Relaxed surfaces of Sr2CuO3 (Immm)

Miller indices refer to the conventional cell with roughly a = 3.5 Å, b = 3.9 Å, c = 12.7 Å. A slab's termination, or an adsorbate's site, needn't be the most stable one. Unless it was free, the lattice is the bulk crystal's, which may come from another functional.

A (110) slab (8 Cu, 24 O and 16 Sr atoms), relaxed in r2SCAN:
48
Lattice="6.8446 0 0 -2.8052 9.7096 0 0 0 25.8535" pbc="T T F"
O 2.534 6.096 8.034
O 2.804 1.835 9.034
Cu 1.09 2.598 9.036
O -0.654 3.275 9.025
Sr 3.853 4.432 8.981
Sr 0.428 5.822 8.983
Cu 3.125 7.511 9.02
Sr 5.134 1.022 9.06
O -1.924 6.808 9.123
O 1.356 8.293 9.124
Sr -0.894 9.197 9.069
O 3.707 8.92 10.157
O 1.708 4.101 10.407
Cu 0.218 0.543 11.562
O 5.235 1.275 11.566
Sr 2.907 2.255 11.61
Sr -0.48 3.662 11.594
O 4.041 4.656 11.617
Cu 2.258 5.404 11.627
O 0.468 6.14 11.633
Sr -1.869 7.103 11.639
Sr 1.568 8.528 11.647
O -0.783 9.464 11.585
O 0.766 1.887 12.947
O 2.814 6.716 12.906
Sr 2.012 0.075 14.206
Sr 5.448 1.5 14.214
O 3.111 2.463 14.221
Cu 1.322 3.199 14.226
O -0.462 3.948 14.237
Sr 0.673 6.349 14.243
Sr 4.059 4.941 14.259
O -1.655 7.328 14.287
Cu 3.362 8.061 14.292
O 1.557 8.849 14.268
O 1.871 4.502 15.446
O 3.912 9.393 15.697
O 2.223 0.31 16.73
O 5.504 1.795 16.73
Cu 0.455 1.093 16.833
O 4.233 5.329 16.829
Cu 2.49 6.005 16.817
O 0.776 6.768 16.819
Sr -1.554 7.581 16.793
Sr 1.669 9.116 16.784
Sr 3.151 2.781 16.87
Sr -0.274 4.171 16.872
O 1.045 2.508 17.819

A (001) slab (4 Cu, 12 O and 8 Sr atoms), relaxed in r2SCAN:
24
Lattice="5.2582 0 0 0.5725 5.2268 0 0 0 25.6227" pbc="T T F"
O 0 0 7.714
O 2.915 2.613 7.714
Sr 2.629 0 7.796
Sr 0.286 2.613 7.796
Cu 0 0 9.65
O 1.458 1.307 9.634
Cu 2.915 2.613 9.65
O 4.373 3.92 9.634
Sr 2.629 0 11.513
Sr 0.286 2.613 11.513
O 0 0 11.606
O 2.915 2.613 11.606
O 2.629 0 14.016
O 0.286 2.613 14.016
Sr 0 0 14.11
Sr 2.915 2.613 14.11
Cu 2.629 0 15.973
O 4.087 1.307 15.988
Cu 0.286 2.613 15.973
O 1.744 3.92 15.988
Sr 0 0 17.827
Sr 2.915 2.613 17.827
O 2.629 0 17.909
O 0.286 2.613 17.909

A (121) slab (14 Cu, 42 O and 28 Sr atoms), relaxed in r2SCAN:
84
Lattice="6.8446 0 0 1.0053 14.9775 0 0 0 26.7608" pbc="T T F"
Sr 0.68 3.016 7.867
Sr 4.605 10.505 7.867
O 2.894 4.013 8.113
O 6.819 11.502 8.113
O 6.464 0.769 8.348
O 3.544 8.258 8.348
Cu 4.64 4.567 8.351
Cu 1.721 12.056 8.351
O 6.444 5.078 8.49
O 3.525 12.567 8.49
Sr 2.09 6.315 8.812
Sr 6.015 13.804 8.812
Sr 5.547 7.443 9.433
Sr 2.627 14.932 9.433
O 3.911 0.802 9.839
O 0.991 8.291 9.839
Cu 5.734 1.575 9.95
Cu 2.815 9.064 9.95
O 4.221 5.408 10.081
O 1.301 12.897 10.081
O 0.719 2.371 10.247
O 4.644 9.86 10.247
Sr 3.029 3.191 10.556
Sr 6.954 10.679 10.556
Sr 6.437 4.538 11.09
Sr 3.517 12.026 11.09
O 1.911 5.477 11.429
O 5.836 12.965 11.429
O 5.183 2.416 11.664
Cu 3.678 6.174 11.702
O 2.263 9.904 11.664
Cu 7.603 13.663 11.702
O 5.463 6.868 11.93
O 2.543 14.357 11.93
Sr 3.898 0.29 12.282
Sr 0.978 7.779 12.282
Sr 0.484 1.635 12.769
Sr 4.409 9.124 12.769
O 2.799 2.506 13.127
O 6.724 9.995 13.127
Cu 4.605 3.221 13.38
O 3.145 6.965 13.38
Cu 1.685 10.71 13.38
O 7.07 14.454 13.38
O 6.411 3.935 13.633
O 3.491 11.424 13.633
Sr 1.881 4.807 13.992
Sr 5.806 12.295 13.992
Sr 5.312 6.152 14.478
Sr 2.392 13.641 14.478
O 0.828 7.063 14.83
O 4.753 14.551 14.83
Cu 5.532 0.267 15.059
O 4.027 4.026 15.096
Cu 2.613 7.756 15.059
O 1.107 11.515 15.096
O 0.454 0.965 15.332
O 4.379 8.454 15.332
Sr 2.773 1.904 15.67
Sr 6.698 9.393 15.67
Sr 6.181 3.251 16.205
Sr 3.261 10.74 16.205
O 1.647 4.07 16.514
O 5.572 11.559 16.514
O 4.989 1.034 16.679
O 2.069 8.523 16.679
Cu 3.476 4.867 16.811
Cu 7.401 12.356 16.811
O 5.299 5.64 16.922
O 2.379 13.128 16.922
Sr 0.744 6.487 17.328
Sr 4.669 13.976 17.328
Sr 0.275 0.127 17.948
Sr 4.2 7.615 17.948
O 2.766 1.364 18.271
O 6.691 8.853 18.271
Cu 4.57 1.875 18.409
O 2.746 5.672 18.412
Cu 1.65 9.363 18.409
O 6.671 13.161 18.412
O 6.316 2.428 18.648
O 3.396 9.917 18.648
Sr 1.685 3.426 18.894
Sr 5.61 10.915 18.894

A (112) slab (12 Cu, 36 O and 24 Sr atoms), relaxed in r2SCAN:
72
Lattice="6.8446 0 0 0.4398 10.5069 0 0 0 29.8905" pbc="T T F"
O 5.041 10.051 7.848
Cu 6.127 0.365 8.088
Sr 5.468 7.742 8.356
Sr 5.186 3.076 8.456
O 5.036 5.356 8.659
O 0.6 1.358 8.846
O 0.792 6.827 9.084
Sr 2.709 0.177 9.187
O 3 2.773 9.441
Sr 2.819 5.508 9.421
O 3.101 8.048 9.543
Cu 1.149 2.827 10.043
Cu 1.339 8.178 10.142
O 6.152 2.944 10.783
Sr 6.322 5.566 10.78
O 6.406 8.277 10.841
Sr 6.163 0.367 10.933
O 1.644 4.269 11.318
O 1.876 9.563 11.314
O 3.824 0.407 11.792
Sr 3.826 3.059 11.785
O 4.004 5.658 11.818
Sr 4.072 8.318 11.811
Cu 2.041 0.501 12.519
Cu 2.217 5.73 12.534
Sr 0.404 3.203 13.223
O 0.239 0.584 13.271
O 0.424 5.818 13.281
Sr 0.638 8.431 13.254
O 2.584 1.924 13.734
O 2.791 7.183 13.743
Sr 4.748 0.666 14.249
O 4.93 3.277 14.226
Sr 4.954 5.914 14.22
O 5.172 8.533 14.208
Cu 3.14 3.359 14.945
Cu 3.359 8.613 14.945
Sr 1.531 6.053 15.642
Sr 1.325 0.804 15.67
O 1.349 3.442 15.665
O 1.547 8.692 15.682
O 3.928 10.043 16.147
O 3.695 4.795 16.156
O 5.855 0.9 16.61
O 6.04 6.135 16.619
Sr 6.08 8.795 16.637
Sr 5.875 3.516 16.668
Cu 4.062 0.989 17.356
Cu 4.238 6.218 17.371
O 2.276 1.061 18.073
Sr 2.453 3.659 18.106
O 2.455 6.312 18.098
Sr 2.647 8.907 18.08
O 4.635 2.449 18.572
O 4.842 7.663 18.576
Sr 6.96 6.352 18.958
O 7.157 8.948 19.05
Sr 6.802 1.153 19.11
O 6.972 3.775 19.108
Cu 5.38 9.048 19.748
Cu 5.13 3.892 19.847
O 3.618 9.177 20.347
O 3.279 3.946 20.45
Sr 3.46 1.211 20.469
Sr 3.57 6.542 20.703
O 5.927 10.398 20.807
O 5.679 5.361 21.045
O 1.243 1.363 21.232
Sr 1.093 3.643 21.434
Sr 1.251 9.484 21.535
Cu 6.997 6.354 21.802
O 1.677 7.175 22.042

A (110) slab (4 Cu, 12 O and 8 Sr atoms), relaxed in r2SCAN with the first 12 atoms held:
24
Lattice="5.2582 0 0 -2.6291 6.3195 0 0 0 24.5469" pbc="T T F"
Cu 2.343 0 10.313
Sr -0.286 1.86 10.313
O 2.343 1.952 10.313
O -0.286 4.368 10.313
Sr 2.343 4.46 10.313
O 0.885 0 11.62
Cu 4.686 0 12.927
Sr 2.057 1.86 12.927
O -0.572 1.952 12.927
O 2.057 4.368 12.927
Sr -0.572 4.46 12.927
O 3.228 0 14.233
Cu 0.148 0 7.695
O 0.19 1.902 7.717
O 2.819 4.418 7.717
Sr 2.679 1.921 7.786
Sr 0.05 4.399 7.786
O 3.687 0 8.957
O 1.805 1.898 15.417
O -0.824 4.422 15.417
Cu 1.771 0 15.47
Sr 4.456 1.884 15.568
Sr 1.827 4.436 15.568
O 0.272 0 16.462

A (215) slab (16 Cu, 48 O and 32 Sr atoms), relaxed in r2SCAN:
96
Lattice="8.8037 0 0 -0.2441 14.5835 0 0 0 26.8389" pbc="T T F"
O 2.815 6.427 8.096
O 7.092 14.114 8.115
Sr 6.643 1.751 8.332
Sr 2.031 8.489 8.299
O 4.304 10.681 8.26
Cu 2.612 11.276 8.354
O 8.583 3.259 8.79
Sr 5.382 12.861 8.938
Sr 1.047 5.293 9.051
O 0.986 11.174 9.1
O 5.474 3.703 9.346
Cu 4.895 9.316 9.345
Sr 4.681 5.979 9.43
Sr 0.061 13.486 9.446
Cu 0.647 1.927 9.581
O 0.217 7.673 9.718
O 4.717 0.392 9.847
O 6.229 8.201 9.994
O 2.021 0.808 10.052
Sr 8.035 9.932 10.281
Sr 3.745 2.609 10.431
O 3.445 8.678 10.413
O 8.048 1.264 10.651
Cu 7.575 6.87 10.685
Cu 3.047 14.118 10.74
O 7.022 12.317 10.916
Sr 7.207 3.683 11.013
O 2.739 5.008 11.007
Sr 2.653 10.963 11.15
O 0.071 5.552 11.417
O 4.327 12.843 11.393
O 6.198 6.012 11.742
Sr 1.797 7.363 11.705
Sr 6.293 0.123 11.778
O 1.682 13.274 11.817
Cu 5.666 11.508 11.98
Cu 1.382 4.219 12.084
Sr 5.277 8.324 12.327
O 0.839 9.824 12.342
Sr 1.017 1.051 12.433
O 5.383 2.497 12.48
O 6.996 10.218 12.664
O 2.716 2.921 12.807
Sr -0.174 12.136 13.029
Sr 4.396 4.836 13.064
O 4.306 10.708 13.074
O 0.024 3.408 13.166
Cu 8.282 8.953 13.348
Cu 4.019 1.665 13.491
O 3.473 7.21 13.672
Sr 7.905 5.781 13.774
Sr 3.427 13.066 13.809
O 7.751 14.494 13.764
O 0.781 7.697 14.031
O 5.304 0.4 14.174
O 6.917 8.121 14.358
Sr 2.48 9.567 14.405
O 2.658 0.794 14.496
Sr 7.023 2.294 14.511
Cu 2.115 6.399 14.754
Cu 6.391 13.693 14.858
O 1.571 11.927 15.022
Sr 1.7 3.255 15.132
O 6.103 4.606 15.096
Sr 6.008 10.495 15.06
O 3.426 5.066 15.421
O 7.73 12.358 15.445
Sr 0.599 14.238 15.688
O 0.758 5.61 15.831
Sr 5.094 6.935 15.825
O 5.035 12.885 15.922
Cu 0.206 11.084 16.098
Cu 4.725 3.747 16.153
O 4.253 9.354 16.187
O 0.052 1.94 16.425
Sr 8.556 8.009 16.407
Sr 4.265 0.686 16.558
O 6.071 2.417 16.844
O 1.476 9.81 16.786
O 7.584 10.226 16.991
O 3.279 2.945 17.12
Cu 2.85 8.691 17.257
Sr 7.62 4.639 17.408
Sr 3.192 11.716 17.392
Cu 7.406 1.302 17.493
O 6.827 6.915 17.492
O 2.267 14.027 17.739
Sr 2.45 5.325 17.787
Sr 6.674 12.341 17.9
O 3.718 7.359 18.048
Sr 1.466 2.129 18.539
Sr 5.658 8.867 18.506
Cu 0.641 13.926 18.484
O 7.753 14.521 18.578
O 0.682 4.191 18.742
O 4.964 11.088 18.723

A (211) slab (14 Cu, 42 O and 28 Sr atoms), relaxed in r2SCAN:
84
Lattice="6.8446 0 0 -0.5655 15.9724 0 0 0 26.5207" pbc="T T F"
Sr 1.829 0.183 8.036
O 4.783 13.047 8.018
Sr 4.918 8.195 8.078
O 0.32 7.213 8.4
O 3.482 15.373 8.445
Cu 2.125 6.748 8.542
Cu 5.3 14.739 8.521
O 3.906 6.043 8.732
O 0.318 14.127 8.795
Sr 2.68 13.114 9.058
Sr 6.235 5.162 9.184
O 6.524 0.441 9.252
O 2.89 8.534 9.356
Sr 6.164 11.9 9.54
Sr 3.011 3.876 9.629
O 5.23 2.966 9.945
Cu 0.183 2.206 9.97
O 1.607 10.935 9.961
O 2.036 1.548 10.07
O 5.227 9.519 10.124
Cu 3.389 10.215 10.051
Sr 4.387 0.631 10.528
Sr 0.707 8.637 10.508
O 0.8 3.902 10.824
O 3.96 11.85 10.918
Sr 0.358 15.204 11.123
Sr 4.027 7.237 11.167
O 6.332 6.272 11.441
O 2.668 14.278 11.476
Cu 1.319 5.613 11.644
Cu 4.481 13.592 11.672
O 3.139 4.893 11.877
O 6.3 12.903 11.911
Sr 1.786 11.978 12.24
Sr 5.468 3.966 12.286
O 1.87 7.308 12.446
O 5.036 15.315 12.453
Sr 2.031 2.633 12.728
Sr 5.205 10.626 12.719
O 4.34 1.716 13.059
O 0.659 9.702 13.057
Cu 6.165 1.021 13.26
Cu 2.46 9.007 13.26
O 1.144 0.326 13.462
O 4.26 8.312 13.463
Sr 6.558 7.388 13.802
Sr 2.888 15.382 13.792
O 6.727 2.699 14.068
O 3.049 10.706 14.075
Sr 6.296 14.048 14.234
Sr 3.133 6.037 14.281
O 5.464 5.111 14.61
O 1.78 13.122 14.644
Cu 0.438 4.422 14.849
Cu 3.6 12.401 14.877
O 2.251 3.737 15.045
O 5.432 11.742 15.08
Sr 4.561 2.81 15.397
Sr 0.892 10.778 15.354
O 0.959 6.164 15.603
O 4.119 14.113 15.697
Sr 1.098 1.411 15.993
Sr 4.212 9.378 16.013
O 6.536 8.495 16.397
O 3.448 0.494 16.451
Cu 1.53 7.8 16.47
O 3.312 7.079 16.559
O -0.311 15.048 16.575
Cu 4.736 15.808 16.55
Sr 1.908 14.139 16.892
Sr 5.6 6.114 16.981
O 2.029 9.48 17.165
O 5.805 1.601 17.269
Sr 5.529 12.853 17.337
Sr 2.239 4.9 17.463
O 4.601 3.887 17.725
O 1.013 11.971 17.789
Cu 6.463 3.276 18
Cu 2.794 11.266 17.978
O 1.437 2.641 18.076
O 4.599 10.802 18.121
Sr 0.001 9.82 18.442
Sr 3.656 1.859 18.485
O 0.136 4.968 18.502
